Relaxed surfaces of Be5Te3Se2 (C2)

Miller indices refer to the conventional cell with roughly a = 12.2 Å, b = 5.4 Å, c = 8.6 Å, beta = 135.0°. A slab's termination, or an adsorbate's site, needn't be the most stable one. Unless it was free, the lattice is the bulk crystal's, which may come from another functional.

A (101) slab (30 Be, 12 Se and 18 Te atoms), relaxed in r2SCAN+rVV10:
60
Lattice="5.4413 0 0 0 19.2555 0 0 0 24.0806" pbc="T T F"
Te 0.006 7.758 7.002
Te 0.023 15.404 7.019
Te 5.435 19.24 6.983
Se 0.033 3.87 7.203
Se 5.427 11.47 7.234
Be 4.447 2.043 7.646
Be 4.439 5.699 7.638
Be 4.469 13.353 7.651
Be 4.232 17.312 7.695
Be 4.318 9.7 7.792
Be 1.347 19.153 9.037
Be 1.128 3.847 9.142
Be 1.349 7.826 9.056
Be 1.273 11.442 9.055
Te 2.635 13.467 9.118
Be 1.273 15.487 9.132
Te 2.637 1.944 9.161
Te 2.635 5.766 9.155
Se 2.638 9.654 9.2
Se 2.636 17.297 9.179
Se 5.371 15.439 11.008
Be 4.004 17.233 11.006
Te 5.385 19.249 11.036
Se 5.37 3.82 11.09
Be 4.103 5.68 11.111
Te 5.377 7.74 11.069
Be 3.83 9.623 11.145
Te 5.371 11.516 11.092
Be 4.104 13.587 11.061
Be 4.009 2.012 11.183
Be 1.288 3.766 12.898
Be 1.11 15.411 12.935
Be 1.382 0.099 12.969
Se 2.65 1.959 12.99
Te 2.664 5.784 13.045
Be 1.383 11.447 13.02
Te 2.651 13.518 12.988
Te 2.656 17.294 13.012
Be 1.283 7.801 13.075
Se 2.65 9.595 13.072
Te 5.355 0.012 14.926
Be 3.848 1.932 14.939
Te 5.358 3.834 14.92
Se 5.356 7.737 14.902
Be 3.993 9.546 14.949
Se 5.359 15.38 14.88
Be 4.067 5.881 15.044
Te 5.355 11.566 14.962
Be 3.993 13.592 15.025
Be 4.07 17.207 15.024
Be 1.598 15.334 16.288
Be 1.719 0.079 16.442
Be 1.726 3.736 16.434
Be 1.512 7.722 16.385
Be 1.749 11.681 16.43
Se 2.706 13.564 16.846
Se 2.754 1.908 16.878
Te 2.714 5.794 17.098
Te 2.744 9.629 17.062
Te 2.727 17.276 17.079

A (30-2) slab (30 Be, 12 Se and 18 Te atoms), relaxed in r2SCAN+rVV10:
60
Lattice="5.4413 0 0 0 19.2332 0 0 0 24.1049" pbc="T T F"
Te 2.705 1.86 6.997
Te 2.668 5.871 6.953
Te 2.741 17.219 7.056
Se 2.705 9.705 7.189
Se 2.729 13.461 7.27
Be 3.793 3.885 7.546
Be 3.737 7.867 7.649
Be 3.903 19.186 7.707
Be 3.648 11.563 7.752
Be 3.829 15.241 7.798
Be 1.447 1.8 9.114
Te 0.081 3.824 9.139
Be 1.532 5.786 9.135
Be 1.528 9.652 9.07
Be 1.445 13.565 9.085
Be 1.3 17.286 9.055
Se 0.087 19.209 9.149
Te 0.076 7.716 9.209
Te 0.081 11.577 9.2
Se 0.088 15.376 9.161
Be 4.155 0.093 10.955
Se 2.787 1.913 10.966
Be 3.976 3.846 11.046
Be 4.258 15.395 11.029
Te 2.787 17.323 11.011
Se 2.78 5.779 11.052
Te 2.794 13.469 11.144
Be 4.149 7.595 11.246
Te 2.78 9.602 11.172
Be 4.247 11.542 11.284
Be 1.526 1.923 12.82
Te 0.06 3.863 12.933
Be 1.428 5.87 12.859
Te 0.073 19.229 12.961
Se 0.059 7.686 13.053
Be 1.256 9.619 13.059
Se 0.066 11.552 13.139
Te 0.066 15.375 13.094
Be 1.537 17.303 13.075
Be 1.435 13.372 13.15
Te 2.801 1.888 14.905
Te 2.797 5.749 14.896
Se 2.809 17.322 14.944
Be 4.248 3.813 15.034
Be 4.252 7.679 14.97
Te 2.802 9.641 14.966
Be 4.168 11.665 14.991
Se 2.808 13.49 14.955
Be 4.02 15.412 15.05
Be 4.165 19.133 15.02
Be 1.108 17.457 16.307
Be 0.928 1.901 16.353
Be 1.182 13.512 16.398
Be 1.017 5.598 16.456
Be 1.072 9.58 16.559
Se 0.008 0.004 16.835
Se 5.426 3.76 16.916
Te 0.02 15.479 17.049
Te 5.425 11.605 17.108
Te 5.389 7.594 17.152

A (22-3) slab (30 Be, 12 Se and 18 Te atoms), relaxed in r2SCAN+rVV10 with the first 20 atoms held:
60
Lattice="6.6701 0 0 2.2312 15.7051 0 0 0 24.1238" pbc="T T F"
Be 4.529 14.819 10.977
Te 0.039 0.016 11.108
Be 6.788 2.44 11.099
Te 4.449 3.145 11.106
Te 2.195 6.266 11.094
Be 2.096 8.691 11.119
Se 6.65 9.429 11.082
Be 6.566 11.696 11.104
Se 4.485 12.56 11.122
Be 4.508 5.558 11.223
Be 5.639 8.538 12.901
Be 3.205 2.41 13.043
Se 1.089 3.148 13.005
Be 1.006 5.415 13.028
Se 5.594 6.279 13.046
Te 3.38 9.44 13.032
Be 3.459 11.864 13.022
Te 7.79 12.569 13.029
Te 5.536 15.691 13.017
Be 7.849 14.982 13.146
Te 4.322 3.102 7.045
Te 6.651 0.013 7.052
Te 4.445 12.505 7.055
Se 2.102 6.246 7.19
Se 6.649 9.31 7.239
Be 6.461 11.411 7.644
Be 3.992 5.362 7.679
Be 1.851 8.344 7.708
Be 4.28 14.767 7.729
Be 6.424 2.247 7.772
Be 1.174 5.404 9.034
Be 3.247 2.308 9.105
Be 7.704 15.012 9.096
Se 3.339 0.021 9.182
Se 1.14 3.145 9.201
Te 5.587 6.287 9.172
Be 5.689 8.701 9.158
Te 3.365 9.441 9.167
Be 3.442 11.858 9.216
Te 7.797 12.58 9.181
Se 0.054 0.004 14.944
Be 6.747 2.282 14.9
Te 6.687 9.441 14.944
Se 4.474 12.578 14.918
Te 4.475 3.159 14.955
Be 4.558 5.59 14.979
Te 2.226 6.298 14.982
Be 6.618 11.859 15.046
Be 4.379 14.842 15.023
Be 2.316 8.715 15.106
Be 3.187 11.495 16.321
Be 5.19 8.383 16.42
Be 7.612 14.769 16.38
Be 3.022 2.165 16.523
Be 7.342 5.359 16.489
Se 5.444 6.291 16.897
Se 3.366 9.419 16.931
Te 0.929 3.075 17.085
Te 7.84 12.521 17.076
Te 5.503 15.598 17.082

A (42-1) slab (30 Be, 12 Se and 18 Te atoms), relaxed in r2SCAN+rVV10 with the first 20 atoms held:
60
Lattice="6.662 0 0 2.2176 15.7173 0 0 0 24.1329" pbc="T T F"
Be 3.258 2.462 10.979
Be 3.388 11.713 11.004
Te 3.323 0.032 11.13
Se 1.094 3.118 11.089
Be 1.122 5.359 11.116
Te 5.552 6.287 11.107
Se 3.344 9.462 11.118
Te 7.776 12.55 11.076
Be 5.489 8.727 11.202
Be 7.836 14.967 11.229
Be 6.722 2.284 12.928
Be 2.147 8.751 12.904
Se 0.015 0.034 13.043
Te 4.447 3.122 13
Se 6.645 9.407 13.014
Be 6.672 11.648 13.041
Te 4.441 12.576 13.032
Te 2.212 6.321 13.054
Be 4.378 15.016 13.127
Be 4.507 5.539 13.154
Te 5.497 15.643 7.021
Te 1.022 3.109 7.077
Te 3.255 9.421 7.06
Se 5.442 6.214 7.19
Se 7.761 12.538 7.221
Be 7.356 5.372 7.643
Be 3.125 2.195 7.746
Be 5.253 8.307 7.681
Be 7.507 14.614 7.679
Be 3.02 11.684 7.773
Be 4.485 5.423 9.046
Be 6.607 11.879 9.015
Be 4.486 14.828 9.114
Te 0.028 0.016 9.209
Be 6.634 2.452 9.202
Se 4.456 3.166 9.18
Te 2.237 6.289 9.162
Be 2.322 8.722 9.228
Te 6.661 9.462 9.193
Se 4.451 12.571 9.16
Se 3.349 0.011 14.937
Te 1.117 3.155 14.94
Be 5.631 8.584 14.918
Te 3.349 9.438 14.928
Be 7.744 15.044 14.906
Be 3.363 2.267 15.049
Se 5.575 6.32 14.976
Te 7.784 12.604 14.976
Be 1.063 5.592 15.088
Be 3.409 11.846 15.12
Be 4.107 5.424 16.344
Be 4.27 14.681 16.351
Be 6.359 2.16 16.517
Be 1.93 8.337 16.458
Be 6.277 11.618 16.489
Se 2.181 6.257 16.902
Se 4.43 12.606 16.94
Te 8.841 15.61 17.049
Te 4.329 3.17 17.123
Te 6.537 9.328 17.088
